Relaxed point defects in LaPd2Au4 (I4/mmm)

Each is one defect in a periodic cell, named by the atoms that it adds and removes. Nearby atoms may have rearranged, and its site needn't be the most stable one. Unless it was free, the lattice is the bulk crystal's, which may come from another functional.

One interstitial H atom (Au20HLa5Pd10), relaxed in r2SCAN with the lattice free:
36
Lattice="3.5476 3.5119 8.172 3.5456 10.5219 2.7308 -14.152 -14.0375 -5.4689" pbc="T T T"
Pd -10.596 -6.999 -1.389
Pd -7.052 -3.504 -1.371
Au -9.193 -9.12 -0.02
Au -9.199 -4.889 -0.022
Au -9.193 -2.119 -0.039
Au -4.911 -2.118 0
La -7.048 0.005 -0.015
Au -4.909 2.132 0.005
Pd -7.051 -3.511 1.341
Pd 0.01 3.532 1.339
Pd -3.51 0.014 1.368
Au -8.463 -8.391 2.701
Au -8.448 -5.624 2.698
Au -5.68 -5.622 2.706
Au -5.64 -1.365 2.711
Au -1.369 1.391 2.71
La -3.513 3.511 2.713
Au -1.373 5.638 2.71
Au 1.418 5.644 2.711
Au 1.418 8.408 2.738
Pd 0.01 3.54 4.046
Pd -7.032 -3.513 4.071
Pd -3.521 0.01 4.077
Au -4.907 -2.111 5.432
Au -2.133 -2.113 5.429
La -7.042 0.003 5.43
Au -2.158 2.122 5.439
H 0.33 2.564 5.447
Au 2.196 4.91 5.439
La 0.025 7.01 5.44
Au 2.165 9.142 5.451
Pd 0.009 3.553 6.836
Pd 3.564 7.036 6.804
Au 1.428 5.645 8.17
La 3.556 10.502 8.168
Au 5.782 12.632 8.176
